Relaxed structures from a DFT study of C on O's site next to F on O's site in HfO2 (P21/c)

They can include metastable forms and reference structures, such as a clean host or a free molecule. Learned potentials proposed many of the starting structures, and made any amorphous part.

A periodic cell (CFHf48O94, charge +4, net moment 1 μB), relaxed in HSE06:
144
Lattice="-4.2463 10.3485 -5.2284 4.2463 10.3485 5.2284 11.134 -5.1742 -5.2284" pbc="T T T"
Hf 7.677 7.682 -8.918
O 6.247 6.485 -7.888
O 6.643 3.926 -7.736
O 6.711 9.09 -7.716
C 9.014 6.037 -7.363
O 3.383 6.893 -7.04
O 8.474 1.886 -6.948
Hf 5.068 2.777 -6.762
Hf -0.021 7.991 -6.744
Hf 5.048 8.006 -6.739
O 9.175 4.86 -6.645
Hf 7.334 0.235 -6.298
Hf 2.203 5.381 -6.323
Hf 7.074 5.371 -6.268
Hf 2.217 10.585 -6.342
Hf 7.214 10.626 -6.318
O 9.074 -0.825 -6.069
O 3.941 4.297 -6.018
F 8.941 9.292 -6.045
O 3.937 9.52 -6.043
O -1.221 9.564 -5.933
O 10.91 1.325 -5.356
O 5.749 11.718 -5.362
O 5.755 1.355 -5.329
O 0.631 6.496 -5.334
O 5.685 6.543 -5.3
O 10.936 6.525 -5.33
O 0.619 11.651 -5.316
O 10.86 11.664 -5.337
O 6.24 3.867 -5.11
O 1.156 8.996 -5.14
O 6.243 9.044 -5.121
O 8.105 6.117 -4.596
O 8.101 11.203 -4.502
O 8.061 0.879 -4.42
O 2.937 6.018 -4.424
O 2.961 11.225 -4.447
Hf 9.754 -0.178 -4.168
Hf 4.62 4.943 -4.09
Hf 9.824 5.071 -4.117
Hf -0.314 10.07 -4.114
Hf 4.662 10.133 -4.123
Hf 9.833 10.183 -4.06
Hf 9.806 15.286 -4.145
Hf 6.883 2.389 -3.694
Hf 11.996 2.373 -3.725
Hf 1.806 7.523 -3.713
Hf 6.9 7.572 -3.687
Hf 12.051 7.566 -3.687
Hf 1.846 12.737 -3.722
Hf 6.897 12.721 -3.715
Hf 12.061 12.746 -3.706
O 8.611 3.535 -3.525
O -1.501 8.473 -3.533
O -2.179 11.068 -3.506
O 8.638 -1.711 -3.422
O 3.456 3.449 -3.368
O 3.505 8.62 -3.423
O 8.624 8.666 -3.421
O 3.521 13.83 -3.408
O 8.619 13.795 -3.433
O -1.683 13.755 -3.307
O 5.318 1.261 -2.713
O 10.42 1.267 -2.735
O 0.198 6.437 -2.706
O 5.335 6.423 -2.712
O 10.468 6.439 -2.729
O 0.31 11.613 -2.719
O 5.332 11.601 -2.735
O 10.48 11.598 -2.709
O 5.313 16.798 -2.721
O 5.804 -1.25 -2.507
O 0.67 3.919 -2.495
O 5.785 3.909 -2.496
O 10.935 3.939 -2.524
O 0.739 9.093 -2.525
O 5.811 9.079 -2.499
O 10.942 9.1 -2.494
O 0.696 14.26 -2.501
O 5.835 14.266 -2.51
O 7.679 6.846 -1.871
O 7.654 12.015 -1.854
O 12.758 1.643 -1.845
O 7.645 1.75 -1.84
O 2.531 6.852 -1.827
O 12.787 6.891 -1.808
O 2.55 12.063 -1.803
O 2.495 17.271 -1.773
O 2.469 1.69 -1.726
Hf 9.346 2.855 -1.561
Hf -0.834 7.909 -1.617
Hf -0.712 13.087 -1.57
Hf -0.886 2.802 -1.539
Hf 4.216 2.77 -1.505
Hf 4.248 7.946 -1.526
Hf 9.355 7.988 -1.519
Hf 4.258 13.15 -1.52
Hf 1.277 0.113 -1.203
Hf 1.355 5.379 -1.081
Hf 6.456 5.381 -1.09
Hf 11.608 5.388 -1.071
Hf 6.45 10.548 -1.076
Hf 1.387 10.561 -1.083
Hf 1.349 15.752 -1.067
O 8.179 4.312 -0.808
O 13.336 4.296 -0.792
O 3.034 9.431 -0.795
O 8.159 9.443 -0.77
O 3.044 14.647 -0.79
O 3.02 4.244 -0.738
O -0.034 1.308 -0.056
O 4.87 6.468 -0.1
O 10.046 6.521 -0.111
O 4.879 11.658 -0.11
O 0.05 9.028 0.049
O 0.202 3.837 0.119
O 5.364 3.828 0.116
O 10.505 3.858 0.097
O 5.358 8.988 0.107
O 10.501 9.044 0.11
O 0.147 14.208 0.089
O 5.367 14.175 0.115
O 0.276 19.36 0.106
O 2.063 6.027 0.811
O 7.222 6.073 0.784
O 12.382 6.072 0.799
O 2.059 11.196 0.809
O 7.197 11.235 0.806
O 2.018 16.329 0.858
Hf 3.791 4.958 1.085
Hf 8.939 4.977 1.083
Hf 3.776 10.111 1.067
Hf 8.911 10.139 1.097
Hf 3.798 15.303 1.078
Hf 6.028 7.529 1.523
Hf 11.143 7.559 1.522
Hf 6.002 12.709 1.541
O 2.567 8.618 1.807
O 2.631 13.785 1.812
O 7.696 8.682 1.875
O 4.449 6.414 2.507
O 4.424 11.579 2.498
O 4.882 9.066 2.695
Hf 3.314 7.926 3.684

A periodic cell (CFHf48O94, charge +2, net moment 1 μB), relaxed in HSE06:
144
Lattice="-4.2463 10.3485 -5.2284 4.2463 10.3485 5.2284 11.134 -5.1742 -5.2284" pbc="T T T"
Hf 7.73 7.602 -8.973
O 6.297 6.416 -7.96
O 6.635 3.864 -7.762
O 6.71 9.106 -7.718
O 8.52 1.703 -7.056
O 3.436 6.861 -7.058
Hf 5.063 2.776 -6.754
Hf -0.008 7.992 -6.751
Hf 5.124 7.974 -6.745
Hf 7.209 5.266 -6.355
Hf 7.34 0.213 -6.302
Hf 2.215 5.395 -6.32
Hf 2.212 10.566 -6.324
Hf 7.234 10.646 -6.338
C 8.496 7.008 -6.099
F 9.138 9.669 -6.13
O 9.053 -0.877 -6.015
O 3.925 4.284 -6.009
O 9.026 4.287 -6.03
O -1.209 9.474 -5.989
O 3.931 9.464 -6.028
O 5.743 11.715 -5.36
O 10.893 -3.836 -5.347
O 5.765 1.337 -5.34
O 10.904 1.322 -5.345
O 0.643 6.507 -5.348
O 5.769 6.492 -5.301
O 11.009 6.462 -5.339
O 0.641 11.676 -5.331
O 10.891 11.675 -5.332
O 6.229 3.854 -5.086
O 1.121 9.025 -5.115
O 6.241 9.065 -5.13
O 8.324 6.382 -4.807
O 8.078 11.224 -4.477
O 8.094 0.911 -4.434
O 2.953 6.066 -4.436
O 2.964 11.242 -4.45
O -2.197 11.238 -4.334
Hf 9.874 4.935 -4.181
Hf 9.782 15.291 -4.168
Hf 9.781 -0.198 -4.15
Hf 4.641 4.965 -4.114
Hf -0.456 10.142 -4.133
Hf 4.643 10.139 -4.136
Hf 9.82 10.195 -4.08
Hf 6.882 2.379 -3.69
Hf 12.047 2.362 -3.703
Hf 12.057 7.534 -3.699
Hf 1.765 7.552 -3.705
Hf 6.867 7.622 -3.712
Hf 1.802 12.742 -3.717
Hf 6.883 12.725 -3.712
Hf 12.04 12.72 -3.709
O 8.643 -1.715 -3.402
O 3.462 3.482 -3.376
O 8.55 3.6 -3.404
O -1.642 8.64 -3.409
O 3.482 8.649 -3.395
O 8.595 8.708 -3.436
O 3.496 13.837 -3.405
O 8.586 13.813 -3.414
O -1.675 13.744 -3.26
O 10.464 6.426 -2.764
O 5.327 1.256 -2.725
O 10.427 1.276 -2.73
O 0.202 6.44 -2.732
O 5.331 6.446 -2.721
O 0.206 11.63 -2.709
O 5.324 11.593 -2.734
O 10.448 11.594 -2.717
O 5.345 16.79 -2.732
O 5.815 -1.257 -2.5
O 0.673 3.923 -2.494
O 5.783 3.923 -2.489
O 10.927 3.919 -2.527
O 0.676 9.104 -2.503
O 5.821 9.068 -2.515
O 10.926 9.092 -2.499
O 0.729 14.311 -2.526
O 5.813 14.263 -2.501
O 7.716 6.777 -1.988
O 7.647 12.017 -1.85
O 2.519 1.689 -1.805
O 7.652 1.717 -1.838
O 12.749 1.716 -1.818
O 2.526 6.863 -1.814
O 12.771 6.883 -1.827
O 2.531 12.056 -1.831
O 2.535 17.224 -1.829
Hf 9.363 7.968 -1.556
Hf -0.898 2.802 -1.54
Hf 4.224 2.793 -1.512
Hf 9.33 2.856 -1.543
Hf 4.236 7.949 -1.52
Hf -0.903 7.968 -1.539
Hf -0.724 13.084 -1.489
Hf 4.245 13.155 -1.521
Hf 1.328 0.211 -1.069
Hf 1.338 5.387 -1.087
Hf 6.454 5.393 -1.095
Hf 11.584 5.393 -1.097
Hf 1.404 10.538 -1.095
Hf 6.456 10.549 -1.082
Hf 1.357 15.761 -1.092
O 8.145 4.288 -0.768
O 13.295 4.292 -0.804
O 3.075 9.448 -0.784
O 8.154 9.414 -0.787
O 3.039 14.63 -0.786
O 3.01 4.239 -0.726
O 4.873 6.477 -0.101
O 10.022 6.515 -0.135
O 4.896 11.669 -0.115
O 0.23 3.832 0.118
O 5.36 3.845 0.113
O 10.483 3.861 0.099
O 0.238 9.005 0.109
O 5.381 9.001 0.109
O 10.498 9.025 0.114
O 0.172 14.189 0.106
O 5.367 14.189 0.115
O 0.232 19.364 0.109
O 7.237 6.115 0.743
O 2.068 6.015 0.823
O 12.342 6.063 0.78
O 2.123 11.22 0.804
O 7.222 11.244 0.774
O 2.08 16.401 0.791
Hf 3.784 4.934 1.115
Hf 8.924 4.978 1.084
Hf 3.818 10.129 1.101
Hf 8.917 10.124 1.086
Hf 3.803 15.311 1.085
Hf 6.022 7.548 1.53
Hf 11.158 7.552 1.523
Hf 6.02 12.714 1.534
O 2.616 8.627 1.813
O 7.72 8.669 1.849
O 2.603 13.827 1.82
O 4.441 6.442 2.508
O 4.452 11.608 2.506
O 4.927 9.1 2.739
Hf 3.354 7.972 3.696

A periodic cell (CFHf48O94, charge -1), relaxed in HSE06:
144
Lattice="-4.2463 10.3485 -5.2284 4.2463 10.3485 5.2284 11.134 -5.1742 -5.2284" pbc="T T T"
Hf 7.813 7.561 -8.934
O 6.2 6.573 -8.002
C 6.58 3.927 -7.796
O 6.693 9.137 -7.735
O 8.553 1.667 -7.054
O 8.539 6.874 -7.069
O 3.396 6.885 -7.039
Hf -0.009 7.97 -6.758
Hf 5.127 7.976 -6.766
Hf 5.176 2.806 -6.699
Hf 7.3 5.351 -6.379
Hf 7.353 0.206 -6.323
Hf 2.217 5.379 -6.31
Hf 2.203 10.561 -6.31
Hf 7.35 10.575 -6.325
O -1.166 9.489 -6.05
O 9.058 -0.905 -6.015
O 3.894 4.268 -6.012
O 9.064 4.295 -6.018
O 3.914 9.465 -6.024
O 9.04 9.465 -6.015
O 10.933 -3.841 -5.36
O 5.751 6.494 -5.357
O 5.802 1.321 -5.316
O 10.902 1.332 -5.342
O 0.634 6.505 -5.344
O 10.898 6.507 -5.336
O 0.645 11.689 -5.339
O 5.74 11.655 -5.346
O 10.861 11.698 -5.33
O 6.224 3.835 -5.051
O 1.121 9.014 -5.111
O 6.244 9.009 -5.122
O -2.143 11.244 -4.462
O 8.103 0.886 -4.433
O 2.948 6.053 -4.435
O 8.085 6.052 -4.405
O 2.943 11.215 -4.422
O 8.087 11.279 -4.45
Hf 4.645 10.096 -4.154
Hf 9.912 15.378 -4.163
Hf 9.807 -0.212 -4.139
Hf 4.669 4.964 -4.144
Hf 9.783 4.965 -4.147
Hf -0.457 10.127 -4.14
Hf 9.801 10.138 -4.129
Hf 6.903 2.362 -3.688
Hf 12.027 2.382 -3.704
Hf 1.758 7.537 -3.699
Hf 6.91 7.533 -3.715
Hf 12.023 7.536 -3.694
Hf 6.771 12.648 -3.717
Hf 1.763 12.721 -3.694
Hf 11.946 12.814 -3.654
O 8.6 -1.683 -3.402
O 3.483 3.483 -3.398
O 8.612 3.465 -3.401
O -1.611 8.621 -3.431
O 3.48 8.621 -3.412
O 8.608 8.654 -3.4
O -1.631 13.843 -3.395
O 3.484 13.805 -3.416
F 8.396 13.917 -3.439
O 5.326 1.255 -2.722
O 10.45 1.279 -2.729
O 0.209 6.423 -2.726
O 5.331 6.433 -2.733
O 10.459 6.426 -2.721
O 10.424 11.523 -2.69
O 0.197 11.601 -2.725
O 5.277 11.586 -2.743
O 5.327 16.772 -2.729
O 5.8 -1.256 -2.497
O 0.68 3.916 -2.495
O 5.799 3.919 -2.476
O 10.933 3.919 -2.491
O 0.686 9.088 -2.495
O 5.802 9.097 -2.511
O 10.95 9.052 -2.489
O 0.677 14.27 -2.485
O 5.783 14.251 -2.5
O 7.633 12.053 -1.897
O 2.534 1.716 -1.842
O 7.643 1.705 -1.806
O 12.784 1.696 -1.841
O 12.799 6.84 -1.819
O 2.528 6.874 -1.821
O 7.639 6.892 -1.808
O 2.508 12.058 -1.813
O 2.516 17.242 -1.82
Hf -0.883 2.803 -1.535
Hf 4.233 2.811 -1.521
Hf 9.355 2.807 -1.535
Hf -0.913 7.976 -1.534
Hf 4.241 7.977 -1.533
Hf 9.367 7.967 -1.525
Hf -0.902 13.152 -1.519
Hf 4.211 13.158 -1.515
Hf 1.36 0.207 -1.12
Hf 1.336 5.393 -1.085
Hf 6.459 5.392 -1.088
Hf 11.603 5.374 -1.064
Hf 1.325 10.557 -1.084
Hf 6.485 10.573 -1.102
Hf 1.326 15.761 -1.055
O 3.046 4.292 -0.781
O 8.168 4.301 -0.8
O 3.049 9.466 -0.805
O 8.186 9.474 -0.797
O 3.035 14.645 -0.804
O 13.273 4.227 -0.733
O 4.89 6.51 -0.115
O 10.016 6.489 -0.114
O 4.902 11.681 -0.13
O 0.294 19.385 -0.007
O 0.245 3.849 0.112
O 10.462 3.815 0.116
O 5.364 3.852 0.129
O 0.244 9.022 0.118
O 5.374 9.018 0.093
O 10.489 9.005 0.119
O 0.224 14.193 0.128
O 5.346 14.196 0.115
O 7.203 6.049 0.801
O 12.326 6.041 0.819
O 2.09 6.071 0.789
O 2.089 11.232 0.785
O 7.225 11.248 0.772
O 2.062 16.375 0.795
Hf 3.801 4.971 1.097
Hf 8.911 4.96 1.088
Hf 3.803 10.137 1.067
Hf 8.929 10.131 1.087
Hf 3.759 15.325 1.087
Hf 11.159 7.536 1.533
Hf 6.022 7.554 1.521
Hf 6.025 12.735 1.517
O 7.739 8.639 1.807
O 2.6 8.668 1.825
O 2.608 13.801 1.823
O 4.451 6.441 2.502
O 4.462 11.606 2.482
O 4.938 9.1 2.675
Hf 3.364 7.986 3.692

A periodic cell (CFHf48O94, charge +4, net moment 1 μB), relaxed in DD-r2SCAN (22% exact exchange):
144
Lattice="-4.2408 10.328 -5.2028 4.2408 10.328 5.2028 11.0645 -5.164 -5.2028" pbc="T T T"
Hf 7.617 7.668 -8.883
O 6.194 6.473 -7.847
O 6.596 3.922 -7.703
O 6.667 9.075 -7.683
C 8.948 6.023 -7.328
O 3.334 6.903 -6.986
O 8.401 1.901 -6.898
Hf 5.028 2.77 -6.728
Hf -0.037 7.974 -6.71
Hf 5.009 7.989 -6.706
O 9.12 4.843 -6.611
Hf 7.281 0.233 -6.269
Hf 2.175 5.37 -6.292
Hf 2.19 10.561 -6.311
Hf 7.162 10.604 -6.287
Hf 7.022 5.355 -6.236
O 9.028 -0.801 -6.057
O 3.921 4.312 -6.007
F 8.893 9.294 -6.028
O 3.921 9.526 -6.034
O -1.222 9.558 -5.916
O 11.017 -3.857 -5.256
O 10.834 1.33 -5.325
O 5.707 1.354 -5.299
O 0.608 6.489 -5.303
O 5.64 6.53 -5.27
O 10.861 6.517 -5.303
O 0.599 11.633 -5.288
O 10.787 11.645 -5.307
O 5.702 11.696 -5.33
O 6.198 3.856 -5.086
O 1.143 8.981 -5.119
O 6.207 9.023 -5.1
O 8.049 6.096 -4.566
O 8.039 11.168 -4.465
O 7.997 0.859 -4.38
O 2.894 5.986 -4.381
O 2.92 11.182 -4.405
Hf 9.699 -0.172 -4.146
Hf 4.587 4.938 -4.068
Hf 9.768 5.062 -4.098
Hf -0.324 10.057 -4.095
Hf 4.631 10.118 -4.102
Hf 9.749 15.262 -4.124
Hf 9.774 10.167 -4.041
Hf 6.839 2.388 -3.676
Hf 11.927 2.374 -3.708
Hf 1.785 7.515 -3.696
Hf 6.855 7.561 -3.67
Hf 11.981 7.556 -3.671
Hf 1.827 12.716 -3.705
Hf 6.852 12.701 -3.697
Hf 11.99 12.726 -3.687
O 8.571 3.514 -3.522
O -1.498 8.451 -3.525
O -2.185 11.04 -3.498
O 8.605 -1.727 -3.423
O 3.445 3.423 -3.37
O 3.495 8.584 -3.427
O 8.585 8.633 -3.421
O 3.51 13.784 -3.409
O 8.582 13.751 -3.433
O -1.674 13.718 -3.303
O 5.281 1.258 -2.696
O 10.357 1.265 -2.717
O 0.183 6.425 -2.689
O 5.296 6.409 -2.695
O 10.404 6.426 -2.711
O 0.298 11.591 -2.705
O 5.292 11.578 -2.716
O 10.416 11.577 -2.69
O 5.276 16.765 -2.703
O 5.777 -1.243 -2.499
O 0.667 3.916 -2.488
O 5.757 3.905 -2.487
O 10.882 3.933 -2.516
O 0.732 9.079 -2.516
O 5.782 9.065 -2.491
O 10.889 9.085 -2.487
O 0.691 14.236 -2.492
O 5.807 14.243 -2.502
O 12.682 1.657 -1.822
O 7.591 1.767 -1.813
O 7.625 6.849 -1.846
O 2.499 6.864 -1.8
O 12.706 6.901 -1.781
O 7.598 12.013 -1.827
O 2.516 12.066 -1.773
O 2.439 1.708 -1.697
O 2.465 17.259 -1.747
Hf 9.299 2.847 -1.551
Hf -0.839 7.9 -1.604
Hf -0.709 13.065 -1.561
Hf -0.884 2.796 -1.531
Hf 4.194 2.763 -1.497
Hf 4.226 7.93 -1.519
Hf 9.31 7.971 -1.512
Hf 4.235 13.124 -1.511
Hf 1.269 0.115 -1.194
Hf 1.342 5.371 -1.078
Hf 6.421 5.368 -1.084
Hf 11.548 5.376 -1.068
Hf 1.376 10.538 -1.079
Hf 6.414 10.526 -1.07
Hf 1.34 15.722 -1.062
O 3.019 4.261 -0.755
O 8.152 4.324 -0.819
O 13.284 4.31 -0.806
O 3.037 9.439 -0.811
O 8.131 9.445 -0.784
O 3.044 14.643 -0.803
O 4.842 6.461 -0.096
O 9.992 6.511 -0.106
O 4.85 11.641 -0.104
O 0.065 9.015 0.045
O 0.21 3.831 0.11
O 5.344 3.821 0.113
O 10.462 3.849 0.092
O 5.34 8.971 0.103
O 10.458 9.025 0.104
O 5.348 14.148 0.11
O 0.155 14.182 0.083
O 0.282 19.323 0.102
O 2.041 5.998 0.822
O 7.177 6.043 0.799
O 12.309 6.042 0.813
O 2.035 11.154 0.825
O 7.151 11.195 0.821
O 1.999 16.283 0.872
Hf 3.776 4.954 1.079
Hf 8.902 4.973 1.078
Hf 3.763 10.097 1.063
Hf 8.874 10.124 1.091
Hf 3.784 15.28 1.075
Hf 6.002 7.52 1.516
Hf 11.093 7.55 1.514
Hf 5.976 12.69 1.532
O 2.576 8.584 1.78
O 2.64 13.739 1.784
O 7.68 8.648 1.85
O 4.43 6.402 2.499
O 4.405 11.558 2.491
O 4.874 9.053 2.678
Hf 3.314 7.912 3.666

A periodic cell (CFHf48O94, charge +2, net moment 1 μB), relaxed in DD-r2SCAN (22% exact exchange):
144
Lattice="-4.2408 10.328 -5.2028 4.2408 10.328 5.2028 11.0645 -5.164 -5.2028" pbc="T T T"
Hf 7.665 7.586 -8.932
O 6.236 6.402 -7.916
O 6.588 3.857 -7.729
O 6.663 9.087 -7.684
O 8.444 1.719 -7.004
O 3.385 6.865 -7.007
Hf 5.023 2.766 -6.721
Hf -0.026 7.971 -6.717
Hf 5.081 7.953 -6.711
Hf 7.286 0.209 -6.273
Hf 7.16 5.254 -6.327
Hf 2.184 5.378 -6.29
Hf 2.183 10.54 -6.293
Hf 7.182 10.617 -6.307
C 8.423 7.01 -6.056
F 9.091 9.662 -6.116
O 9.006 -0.857 -6.004
O 3.903 4.292 -5.998
O 8.979 4.297 -6.021
O -1.207 9.472 -5.976
O 3.908 9.462 -6.016
O 10.818 -3.829 -5.317
O 5.715 1.334 -5.309
O 10.828 1.321 -5.315
O 0.618 6.494 -5.317
O 5.721 6.477 -5.273
O 10.935 6.452 -5.31
O 0.617 11.653 -5.301
O 5.695 11.688 -5.329
O 10.816 11.653 -5.303
O 6.192 3.843 -5.067
O 1.108 9.003 -5.095
O 6.201 9.042 -5.107
O 8.26 6.355 -4.769
O 8.03 0.89 -4.396
O 2.912 6.032 -4.397
O 2.923 11.198 -4.409
O 8.018 11.184 -4.444
O -2.21 11.197 -4.297
Hf 9.816 4.929 -4.162
Hf 9.724 -0.197 -4.129
Hf 4.609 4.956 -4.095
Hf -0.463 10.123 -4.113
Hf 4.612 10.119 -4.115
Hf 9.762 10.175 -4.06
Hf 9.725 15.262 -4.147
Hf 6.835 2.375 -3.672
Hf 11.976 2.359 -3.687
Hf 1.745 7.538 -3.687
Hf 11.985 7.521 -3.681
Hf 6.825 7.605 -3.696
Hf 1.781 12.717 -3.698
Hf 6.839 12.7 -3.695
Hf 11.969 12.696 -3.692
O 8.607 -1.733 -3.403
O 3.45 3.454 -3.377
O 8.508 3.579 -3.401
O -1.628 8.6 -3.412
O 3.47 8.609 -3.398
O 8.554 8.677 -3.429
O 3.483 13.789 -3.404
O 8.549 13.765 -3.415
O -1.67 13.706 -3.254
O 5.287 1.25 -2.707
O 10.363 1.27 -2.713
O 0.188 6.423 -2.714
O 5.293 6.429 -2.704
O 10.399 6.409 -2.747
O 0.192 11.602 -2.693
O 5.284 11.568 -2.716
O 10.384 11.568 -2.698
O 5.305 16.753 -2.713
O 5.786 -1.255 -2.493
O 0.67 3.915 -2.487
O 5.754 3.915 -2.481
O 10.874 3.91 -2.519
O 0.673 9.085 -2.496
O 5.79 9.052 -2.505
O 10.874 9.073 -2.492
O 5.785 14.235 -2.494
O 0.721 14.281 -2.515
O 7.664 6.774 -1.963
O 2.487 1.703 -1.779
O 7.597 1.728 -1.813
O 12.671 1.726 -1.795
O 2.494 6.867 -1.788
O 12.689 6.888 -1.801
O 7.593 12.008 -1.826
O 2.498 12.052 -1.803
O 2.502 17.208 -1.8
Hf -0.897 2.792 -1.533
Hf 4.201 2.782 -1.505
Hf 9.283 2.844 -1.534
Hf -0.9 7.947 -1.533
Hf 4.212 7.929 -1.511
Hf 9.316 7.948 -1.548
Hf -0.727 13.058 -1.48
Hf 4.222 13.124 -1.514
Hf 1.317 0.205 -1.066
Hf 1.326 5.372 -1.083
Hf 6.418 5.376 -1.088
Hf 11.523 5.377 -1.093
Hf 1.392 10.513 -1.091
Hf 6.42 10.523 -1.077
Hf 1.345 15.723 -1.085
O 8.116 4.292 -0.777
O 13.242 4.301 -0.818
O 8.123 9.409 -0.796
O 3.074 9.45 -0.801
O 3.038 14.619 -0.799
O 3.006 4.247 -0.739
O 4.842 6.464 -0.096
O 9.967 6.501 -0.129
O 4.866 11.646 -0.109
O 0.235 3.822 0.11
O 5.34 3.833 0.11
O 10.44 3.848 0.094
O 0.243 8.985 0.102
O 5.36 8.978 0.106
O 10.454 9.003 0.109
O 0.179 14.16 0.101
O 5.349 14.157 0.109
O 0.238 19.322 0.105
O 2.045 5.983 0.835
O 12.27 6.029 0.793
O 7.192 6.083 0.758
O 2.099 11.174 0.82
O 7.176 11.202 0.787
O 2.056 16.343 0.807
Hf 3.769 4.926 1.11
Hf 8.886 4.968 1.08
Hf 3.804 10.11 1.096
Hf 8.879 10.105 1.082
Hf 3.79 15.281 1.08
Hf 5.995 7.534 1.523
Hf 11.106 7.538 1.515
Hf 5.993 12.69 1.525
O 2.623 8.588 1.785
O 7.7 8.632 1.826
O 2.611 13.776 1.793
O 4.421 6.424 2.5
O 4.432 11.581 2.499
O 4.917 9.081 2.721
Hf 3.35 7.951 3.678

A periodic cell (CFHf48O94, charge -1), relaxed in DD-r2SCAN (22% exact exchange):
144
Lattice="-4.2408 10.328 -5.2028 4.2408 10.328 5.2028 11.0645 -5.164 -5.2028" pbc="T T T"
Hf 7.746 7.548 -8.89
O 6.141 6.556 -7.958
C 6.531 3.92 -7.759
O 6.645 9.118 -7.703
O 8.481 1.679 -7.003
O 3.346 6.889 -6.985
O 8.464 6.877 -7.017
Hf 5.131 2.799 -6.668
Hf -0.027 7.951 -6.723
Hf 5.083 7.957 -6.731
Hf 7.296 0.203 -6.293
Hf 7.245 5.337 -6.346
Hf 2.185 5.365 -6.278
Hf 2.172 10.536 -6.28
Hf 7.294 10.55 -6.294
O 9.009 -0.886 -6.002
O 3.865 4.273 -5.995
O 9.016 4.304 -6.003
O -1.163 9.49 -6.038
O 3.891 9.467 -6.012
O 8.992 9.463 -6.003
O 10.859 -3.832 -5.33
O 5.752 1.32 -5.285
O 10.827 1.331 -5.311
O 0.608 6.494 -5.311
O 5.7 6.483 -5.325
O 10.823 6.495 -5.304
O 5.69 11.634 -5.314
O 0.62 11.667 -5.308
O 10.788 11.675 -5.3
O 1.108 8.993 -5.091
O 6.205 8.99 -5.102
O 6.185 3.828 -5.03
O 8.037 0.864 -4.394
O 2.906 6.02 -4.394
O 8.019 6.019 -4.363
O -2.158 11.203 -4.424
O 2.902 11.172 -4.381
O 8.025 11.241 -4.415
Hf 9.748 -0.209 -4.118
Hf 4.636 4.956 -4.121
Hf 9.725 4.957 -4.125
Hf -0.465 10.11 -4.119
Hf 4.611 10.079 -4.133
Hf 9.743 10.12 -4.109
Hf 9.849 15.346 -4.138
Hf 6.857 2.361 -3.67
Hf 11.956 2.379 -3.686
Hf 1.737 7.525 -3.681
Hf 6.863 7.521 -3.696
Hf 11.953 7.523 -3.676
Hf 6.725 12.626 -3.697
Hf 1.742 12.699 -3.675
Hf 11.881 12.788 -3.641
O 8.561 -1.7 -3.402
O 8.575 3.438 -3.401
O 3.47 3.455 -3.397
O -1.599 8.584 -3.432
O 3.469 8.582 -3.414
O 8.568 8.619 -3.399
O -1.617 13.794 -3.397
O 3.473 13.756 -3.418
F 8.362 13.866 -3.439
O 5.286 1.25 -2.703
O 10.385 1.272 -2.71
O 0.194 6.408 -2.707
O 5.291 6.417 -2.714
O 10.394 6.411 -2.702
O 10.36 11.5 -2.674
O 0.182 11.575 -2.706
O 5.237 11.561 -2.723
O 5.287 16.737 -2.71
O 5.772 -1.252 -2.489
O 0.675 3.91 -2.488
O 5.77 3.912 -2.468
O 10.878 3.913 -2.483
O 10.895 9.036 -2.482
O 0.682 9.072 -2.488
O 5.774 9.08 -2.503
O 0.674 14.243 -2.477
O 5.755 14.225 -2.492
O 7.579 12.043 -1.874
O 2.501 1.733 -1.814
O 7.585 1.722 -1.779
O 12.704 1.709 -1.817
O 12.718 6.844 -1.792
O 2.496 6.881 -1.794
O 7.582 6.899 -1.78
O 2.476 12.055 -1.785
O 2.484 17.228 -1.792
Hf -0.881 2.793 -1.527
Hf 4.21 2.801 -1.512
Hf 9.306 2.798 -1.527
Hf 9.318 7.948 -1.516
Hf -0.91 7.957 -1.526
Hf 4.218 7.957 -1.525
Hf -0.9 13.121 -1.511
Hf 4.188 13.129 -1.507
Hf 1.349 0.204 -1.115
Hf 1.325 5.378 -1.08
Hf 6.424 5.378 -1.082
Hf 11.54 5.359 -1.057
Hf 1.314 10.532 -1.079
Hf 6.448 10.548 -1.097
Hf 1.315 15.725 -1.051
O 3.044 4.304 -0.795
O 8.141 4.313 -0.813
O 3.047 9.468 -0.82
O 8.158 9.474 -0.809
O 3.034 14.638 -0.819
O 13.217 4.234 -0.744
O 4.861 6.499 -0.11
O 9.961 6.478 -0.107
O 4.872 11.659 -0.124
O 0.297 19.342 -0.01
O 0.251 3.838 0.107
O 5.345 3.842 0.124
O 10.419 3.805 0.112
O 0.25 9.001 0.113
O 5.355 8.997 0.088
O 10.446 8.985 0.114
O 0.23 14.161 0.122
O 5.326 14.165 0.111
O 2.068 6.039 0.802
O 7.156 6.015 0.816
O 12.252 6.006 0.836
O 2.068 11.189 0.799
O 7.179 11.206 0.786
O 2.039 16.32 0.81
Hf 3.788 4.963 1.092
Hf 8.873 4.952 1.084
Hf 3.79 10.12 1.062
Hf 8.891 10.113 1.082
Hf 3.746 15.297 1.084
Hf 5.996 7.541 1.513
Hf 11.107 7.523 1.527
Hf 5.999 12.712 1.51
O 2.607 8.631 1.798
O 7.721 8.601 1.781
O 2.616 13.752 1.796
O 4.432 6.425 2.494
O 4.441 11.58 2.475
O 4.928 9.083 2.658
Hf 3.361 7.966 3.673
